Relaxed surfaces of RbBO2 (R-3c)

Miller indices refer to the conventional cell with roughly a = 13.2 Å, c = 7.7 Å. A slab's termination, or an adsorbate's site, needn't be the most stable one. Unless it was free, the lattice is the bulk crystal's, which may come from another functional.

A (10-11) slab (12 B, 24 O and 12 Rb atoms), relaxed in r2SCAN:
48
Lattice="8.0345 0 0 -2.7807 7.538 0 0 0 28.1732" pbc="T T F"
O 4.608 4.225 8.265
B 4.655 5.427 8.756
O 3.535 6.283 8.843
Rb 0.782 6.053 8.995
Rb 2.923 2.364 9.153
O -2.172 5.962 9.321
B 6.304 0.005 9.453
O 5.209 0.728 9.568
Rb 6.629 3.177 9.759
O 7.553 0.455 9.962
B -2.096 7.194 9.989
O 1.783 0.055 10.608
O 1.212 4.069 11.005
O 3.457 3.697 11.749
B 2.274 4.467 11.678
Rb 4.107 0.921 12.174
O 2.297 5.687 12.397
Rb 0.166 1.616 12.491
O 5.698 3.329 12.507
B 4.621 4.085 12.452
Rb -0.579 5.603 12.861
O 4.559 5.34 13.096
B 3.416 6.173 13.116
O 3.401 7.312 13.774
O 2.16 0.667 14.399
B 2.145 1.807 15.057
O 1.003 2.639 15.078
Rb 6.14 2.376 15.312
B 0.94 3.895 15.722
O -0.137 4.65 15.666
Rb 5.395 6.364 15.682
O 3.264 2.292 15.776
Rb 1.455 7.059 15.999
O 2.105 4.283 16.424
B 3.287 3.512 16.496
O 4.35 3.91 17.168
O 6.559 0.387 17.565
B 7.657 0.785 18.184
O -1.991 7.524 18.211
Rb -1.068 4.803 18.414
O 0.353 7.252 18.605
B 2.038 0.437 18.72
O -0.301 2.017 18.853
Rb 2.638 5.616 19.02
Rb 4.78 1.927 19.179
O 2.026 1.696 19.33
B 0.907 2.553 19.417
O 0.953 3.755 19.909

A (01-12) slab (18 B, 36 O and 18 Rb atoms), relaxed in r2SCAN:
72
Lattice="8.0345 0 0 0 13.183 0 0 0 26.4236" pbc="T T F"
Rb 2.791 2.628 8.009
Rb 6.808 3.964 8.009
O 5.294 1.668 8.673
O 1.277 4.923 8.673
B 6.313 0.905 9.025
B 2.296 5.686 9.025
O 2.209 7.072 9.186
O 6.226 12.702 9.186
O 7.598 1.475 9.288
O 3.581 5.117 9.288
Rb 7.56 7.785 9.549
Rb 3.543 11.989 9.549
B 3.251 7.924 9.633
B 7.268 11.851 9.633
B 0.655 0.724 9.812
B 4.672 5.868 9.812
O 3.1 9.204 9.839
O 7.118 10.57 9.839
O 4.491 7.254 9.884
O 0.473 12.52 9.884
O 1.774 1.32 10.188
O 5.791 5.271 10.188
Rb 4.167 2.924 11.158
Rb 0.15 3.667 11.158
Rb 5.304 9.428 11.657
Rb 1.287 10.347 11.657
O 7.947 7.921 12.391
O 3.93 11.854 12.391
O 5.05 0.734 12.825
O 1.033 5.858 12.825
B 0.99 7.277 12.785
B 5.007 12.498 12.785
Rb 2.162 0.783 13.212
B 6.18 1.483 13.212
O 6.18 2.803 13.212
O 2.162 3.788 13.212
B 2.162 5.109 13.212
Rb 6.18 5.809 13.212
O 2.162 7.934 13.212
O 6.18 11.841 13.212
O 7.31 0.734 13.599
O 3.292 5.858 13.599
B 3.335 7.277 13.639
B 7.352 12.498 13.639
O 4.412 7.921 14.033
O 0.395 11.854 14.033
Rb 7.055 9.428 14.767
Rb 3.038 10.347 14.767
Rb 0.158 2.924 15.266
Rb 4.175 3.667 15.266
O 2.551 1.32 16.236
O 6.568 5.271 16.236
O 7.869 7.254 16.539
O 3.852 12.52 16.539
B 3.67 0.724 16.612
B 7.687 5.868 16.612
O 1.225 9.204 16.584
O 5.242 10.57 16.584
B 1.074 7.924 16.791
B 5.092 11.851 16.791
Rb 4.799 7.785 16.875
Rb 0.782 11.989 16.875
O 4.761 1.475 17.135
O 0.744 5.117 17.135
O 2.116 7.072 17.238
O 6.133 12.702 17.238
B 6.046 0.905 17.398
B 2.029 5.686 17.398
O 7.065 1.668 17.751
O 3.048 4.923 17.751
Rb 1.534 2.628 18.415
Rb 5.551 3.964 18.415

A (0001) slab (24 B, 48 O and 24 Rb atoms), relaxed in r2SCAN:
96
Lattice="13.183 0 0 6.5915 11.4168 0 0 0 24.9076" pbc="T T F"
O 13.858 1.203 8.019
Rb 10.526 4.746 8.002
Rb 16.993 6.743 8.002
O 7.296 10.231 8.019
Rb 12.03 11.345 8.002
O 18.395 11.4 8.019
B 1.444 0.012 8.055
B 12.451 1.244 8.055
B 5.88 10.161 8.055
O 2.757 0.048 8.179
O 11.763 2.363 8.179
O 5.255 9.005 8.179
Rb 9.542 0.971 9.238
Rb 2.661 2.668 9.238
O 12.607 6.355 9.214
O 14.559 7.74 9.214
Rb 7.572 7.778 9.238
O 12.384 8.738 9.214
O 14.79 5.367 9.326
B 14.02 6.428 9.255
O 10.436 7.341 9.326
B 11.74 7.478 9.255
B 13.789 8.928 9.255
O 14.323 10.125 9.326
B 5.84 2.569 10.346
O 7.256 2.594 10.32
O 5.21 3.836 10.32
B 8.038 3.773 10.346
O 7.309 4.987 10.32
B 5.896 5.075 10.346
O 5.159 1.447 10.385
O 9.351 3.745 10.385
O 5.265 6.225 10.385
Rb 12.52 3.792 10.546
Rb 16.822 8.947 10.546
Rb 10.207 10.095 10.546
O 10.423 0.045 11.873
B 11.741 0.025 11.917
Rb 7.37 0.085 11.852
B 0.743 1.236 11.917
O 12.513 1.209 11.94
O 1.419 2.367 11.873
Rb 2.981 4.992 11.852
Rb 9.424 6.34 11.852
O 7.932 9.004 11.873
B 7.291 10.155 11.917
O 19.063 10.232 11.94
O 7.973 11.393 11.94
O 11.764 5.244 13.034
B 12.44 6.375 12.991
O 13.853 6.403 12.968
O 11.801 7.635 12.968
B 14.625 7.586 12.991
O 15.943 7.566 13.034
O 13.895 8.796 12.968
B 12.484 8.873 12.991
O 11.842 10.024 13.034
Rb 3.759 1.271 13.056
Rb 10.202 2.62 13.056
Rb 5.813 7.526 13.056
Rb 13.846 3.819 14.362
Rb 9.568 8.933 14.362
Rb 16.135 10.081 14.362
O 7.918 1.386 14.522
O 3.832 3.867 14.522
O 8.024 6.165 14.522
B 7.287 2.536 14.562
O 5.874 2.624 14.587
B 5.145 3.838 14.562
O 7.973 3.775 14.587
O 5.927 5.018 14.587
B 7.343 5.042 14.562
O 2.747 0.27 15.581
O 11.576 2.244 15.581
O 5.452 8.903 15.581
B 1.443 0.134 15.652
B 12.346 1.183 15.652
O 13.759 1.256 15.694
Rb 10.522 4.943 15.67
Rb 16.824 6.641 15.67
B 5.986 10.1 15.652
O 7.391 10.29 15.694
Rb 12.203 11.25 15.67
O 18.399 11.288 15.694
O 14.603 5.248 16.729
O 10.426 7.563 16.729
O 14.52 10.023 16.729
Rb 9.373 0.868 16.905
Rb 2.657 2.865 16.905
O 12.508 6.408 16.888
B 13.915 6.367 16.853
B 11.739 7.599 16.853
O 14.562 7.628 16.888
Rb 7.744 7.683 16.905
O 12.479 8.797 16.888
B 13.895 8.867 16.853

A (12-32) slab (24 B, 48 O and 24 Rb atoms), relaxed in r2SCAN:
96
Lattice="9.1883 0 0 -4.3252 14.6525 0 0 0 28.1479" pbc="T T F"
Rb -4.02 14.493 8.43
O 4.146 11.927 8.528
O 4.154 6.09 8.86
Rb 6.791 6.539 8.97
O 2.913 4.033 9.101
B 5.165 11.462 9.196
B 4.037 4.852 9.256
Rb 1.649 11.439 9.336
O 1.722 1.971 9.417
O -2.858 12.255 9.425
B 2.768 2.745 9.619
O 5.212 10.169 9.779
O 5.149 4.237 9.954
Rb -0.775 2.93 10.094
B -1.728 11.851 10.139
O -0.713 12.643 10.416
O 3.844 2.299 10.466
B 6.309 9.653 10.481
Rb 3.475 8.046 10.603
O -1.747 10.5 10.595
B 4.999 3.064 10.712
O -0.476 5.653 10.953
O 6.315 8.435 11.003
Rb 1.131 14.606 11.207
O 4.038 14.648 11.239
Rb 2.076 0.314 11.634
O 5.91 2.704 11.607
B 0.528 5.304 11.728
Rb -0.11 8.394 11.665
O 3.011 12.518 11.652
B 4.035 13.478 11.844
O 2.043 10.354 11.963
O 1.572 6.192 12.079
B 2.984 11.236 12.241
O 0.611 4.014 12.308
Rb 6.163 5.578 12.323
O 5.035 13.103 12.777
B 2.648 5.869 12.933
Rb -0.508 11.518 13.07
B 1.638 3.592 13.178
O 3.599 6.732 13.226
O 4.019 10.967 13.166
Rb 7.955 2.075 13.524
O 2.638 4.553 13.46
B 5.07 11.866 13.46
O 1.648 2.391 13.72
O -0.078 14.248 13.821
Rb 5.75 8.717 13.939
Rb 4.514 2.449 14.209
O -3.171 11.571 14.327
O -0.572 8.776 14.427
Rb 2.309 9.092 14.624
O -1.563 6.613 14.688
B 0.869 13.953 14.688
O 6.665 4.434 14.922
O 6.245 0.2 14.982
B -0.562 7.574 14.97
Rb -2.741 14.301 15.078
B 7.616 5.297 15.215
O 0.904 12.716 15.371
Rb 4.101 5.588 15.825
O 0.465 7.152 15.84
B 2.955 14.583 15.907
O -0.496 4.975 16.069
O 8.222 0.812 16.185
B 1.904 12.341 16.304
B 0.547 5.862 16.42
Rb 1.186 2.772 16.483
O 4.354 8.462 16.541
Rb -1 10.853 16.514
O 2.928 13.301 16.496
O 1.901 11.171 16.909
Rb 4.808 11.213 16.941
O 3.949 2.731 17.145
O 1.552 5.513 17.195
B 5.265 8.103 17.436
Rb 6.789 3.12 17.545
O 2.823 0.666 17.553
B 3.956 1.514 17.667
O 6.42 8.868 17.682
O -2.537 13.176 17.732
B -1.522 13.968 18.009
Rb 1.851 8.236 18.054
O 5.115 6.93 18.194
O 5.052 0.998 18.369
B -1.693 8.422 18.529
O -0.646 9.195 18.731
O -0.391 13.564 18.723
Rb 4.29 14.379 18.811
B 6.227 6.315 18.892
O -1.837 7.134 19.047
B 0.774 14.357 18.951
Rb 3.473 4.628 19.178
O 6.11 5.076 19.288
O 1.793 13.892 19.62
Rb 0.771 11.326 19.718
